Relaxed crystal structures

Sr4PdZn3 (Pmm2), relaxed in r2SCAN:
{"group": "Pmm2", "cell": {"a": 4.545, "b": 4.519, "c": 11.805}, "sites": [["Sr", "1a", 0, 0, 0], ["Sr", "1b", 0, 0.5, 0.294], ["Sr", "1c", 0.5, 0, 0.5178], ["Sr", "1d", 0.5, 0.5, 0.7912], ["Pd", "1a", 0, 0, 0.7063], ["Zn", "1b", 0, 0.5, 0.5981], ["Zn", "1c", 0.5, 0, 0.2056], ["Zn", "1d", 0.5, 0.5, 0.0916]]}

Ti3PdZn2 (P4mm), relaxed in r2SCAN:
{"group": "P4mm", "cell": {"a": 3.194, "c": 9.078}, "sites": [["Ti", "1a", 0, 0, 0], ["Ti", "1a", 0, 0, 0.339], ["Ti", "1b", 0.5, 0.5, 0.522], ["Pd", "1b", 0.5, 0.5, 0.8437], ["Zn", "1a", 0, 0, 0.6875], ["Zn", "1b", 0.5, 0.5, 0.1697]]}

Ti3PdZn2 (Pmmm), relaxed in r2SCAN:
{"group": "Pmmm", "cell": {"a": 2.809, "b": 3.895, "c": 8.441}, "sites": [["Ti", "1a", 0, 0, 0], ["Ti", "2q", 0, 0, 0.3326], ["Pd", "1h", 0.5, 0.5, 0.5], ["Zn", "2t", 0.5, 0.5, 0.1675]]}

Ti3PdZn2 (Pmmm), no spin, relaxed in r2SCAN:
{"group": "Pmmm", "cell": {"a": 2.759, "b": 3.862, "c": 8.572}, "sites": [["Ti", "1a", 0, 0, 0], ["Ti", "2q", 0, 0, 0.3313], ["Pd", "1h", 0.5, 0.5, 0.5], ["Zn", "2t", 0.5, 0.5, 0.1673]]}

Ti3PdZn2 (P4mm), relaxed in PBEsol:
{"group": "P4mm", "cell": {"a": 3.182, "c": 8.954}, "sites": [["Ti", "1a", 0, 0, 0], ["Ti", "1a", 0, 0, 0.3385], ["Ti", "1b", 0.5, 0.5, 0.5208], ["Pd", "1b", 0.5, 0.5, 0.8432], ["Zn", "1a", 0, 0, 0.6862], ["Zn", "1b", 0.5, 0.5, 0.1692]]}

CePd2Zn9 (I41/amd), relaxed in r2SCAN:
{"group": "I4_1/amd", "origin": 2, "cell": {"a": 10.512, "c": 6.869}, "sites": [["Ce", "4a", 0, 0.75, 0.125], ["Pd", "8d", 0, 0, 0.5], ["Zn", "4b", 0, 0.25, 0.375], ["Zn", "32i", 0.1221, 0.0428, 0.1798]]}

Pd2Zn5 (C2/c), relaxed in r2SCAN:
{"group": "C2/c", "cell": {"a": 12.209, "b": 4.647, "c": 6.942, "beta": 94.02}, "sites": [["Pd", "8f", 0.0798, 0.1776, 0.1069], ["Zn", "4e", 0, 0.6867, 0.25], ["Zn", "8f", 0.1354, 0.3252, 0.4615], ["Zn", "8f", 0.2152, 0.1574, 0.8243]]}

MgPdZn2 (I4/mmm), relaxed in r2SCAN:
{"group": "I4/mmm", "cell": {"a": 3.796, "c": 8.197}, "sites": [["Mg", "2a", 0, 0, 0], ["Pd", "2b", 0, 0, 0.5], ["Zn", "4d", 0, 0.5, 0.25]]}

CaPd2Zn9 (I41/amd), relaxed in r2SCAN:
{"group": "I4_1/amd", "origin": 2, "cell": {"a": 10.479, "c": 6.907}, "sites": [["Ca", "4a", 0, 0.75, 0.125], ["Pd", "8d", 0, 0, 0.5], ["Zn", "4b", 0, 0.25, 0.375], ["Zn", "32i", 0.1218, 0.0414, 0.1797]]}

LaPd2Zn9 (I41/amd), relaxed in r2SCAN:
{"group": "I4_1/amd", "origin": 2, "cell": {"a": 10.56, "c": 6.893}, "sites": [["La", "4a", 0, 0.75, 0.125], ["Pd", "8d", 0, 0, 0.5], ["Zn", "4b", 0, 0.25, 0.375], ["Zn", "32i", 0.1227, 0.0427, 0.1816]]}

MgPdZn2 (Fm-3m), relaxed in r2SCAN:
{"group": "Fm-3m", "cell": {"a": 6.199}, "sites": [["Mg", "4a", 0, 0, 0], ["Pd", "4b", 0.5, 0.5, 0.5], ["Zn", "8c", 0.25, 0.25, 0.25]]}
